TlLiZn3O4 (Cm)

This crystal was modelled from CsLiCd3O4 (Cm; itself a constructed crystal) by replacing Cs by Tl, then replacing Cd by Zn.

Method
r2SCAN: meta-GGA DFT (our DFT code), gave the structure
HSE06: hybrid DFT (our DFT code), at the r2SCAN geometry
PBEsol: plane-wave DFT (our DFT code), relaxed for itself

Computing times, on virtual CPUs of a shared AMD EPYC server
Method | k-points | One run
r2SCAN (our DFT code) | 7×7×7 | 1.8 min on 1 CPU
PBEsol (our DFT code) | 7×7×7 | 64 s on 1 CPU
r2SCAN+D4 (our DFT code) | 7×7×7 | 49 s on 1 CPU
MN15-L (VASP) | 7×7×7 | not given
HSE06 (our DFT code) | 4×4×4 | 71 s on 1 CPU
DD-r2SCANH+SOC (our DFT code) | 4×4×4 | 3.3 min on 4 CPUs
HSE06+BSE (VASP) | 8×8×8 | not given
One run is the wall time to compute the 9-atom cell from scratch, at fixed geometry with those k-points, plus any analysis of its bands, orbitals and charges, which differs between methods. One run of DD-r2SCANH+SOC (our DFT code) leaves out the run for its permittivity. The time of a method with +BSE in its name includes its semilocal bands and screening, but not the run whose gap it borrows.

Spin-orbit coupling is left out of the properties listed below, though the crystal holds Tl.

Properties
Property | r2SCAN | HSE06 | PBEsol
Band gap (eV) | 2.16 | 2.98 | 1.72
Formation energy (eV/atom) | −1.470 | n/a | −1.332
Volume per atom (Å³) | 12.40 | n/a | 12.30
Harmonic-mean electron mass (m_e) | 0.589 | n/a | 0.588
Harmonic-mean hole mass (m_e) | 0.87 | n/a | 0.81
Mean electronic permittivity | 5.13 | n/a | 5.79

In r2SCAN the gap is direct; the valence edge is mainly O p. Excitons were added by the Bethe-Salpeter equation (HSE06+BSE, in VASP), on r2SCAN bands moved rigidly to the gap of HSE06. The equation's k-mesh and limited bands can put its refractive index 5% off, or 10% near the absorption edge. HSE06's gap is often 1 to 3 eV too narrow in a wide-gap crystal, and about 1 eV in a thin film, which puts the excitons too low by as much, and an index up to 15% too high. In HSE06+BSE, the mean refractive index at 589 nm is 2.50.

Stability
At 0 K, r2SCAN finds a vibration that is very soft or unstable.

Structure
The crystal is monoclinic (Cm). Its primitive cell in POSCAR format:
TlLiZn3O4
1.0
0 -3.4282 0
-5.5439 1.7141 0.0642
-0.1455 1.7141 -5.8688
Li O Zn Tl
1 4 3 1
Direct
0.1998 0.8048 0.5948
0.2362 0.603 0.8694
0.4017 0.1623 0.6411
0.6113 0.7583 0.4643
0.7827 0.3493 0.2162
0.3733 0.5398 0.2068
0.6211 0.4947 0.7475
0.7949 0.1238 0.4659
0.0135 0.0238 0.0032

Li has 4 O at 1.90 to 2.00 Å; Tl has 4 O at 2.80 to 2.83 Å; Zn has 4 O at 1.91 to 2.20 Å.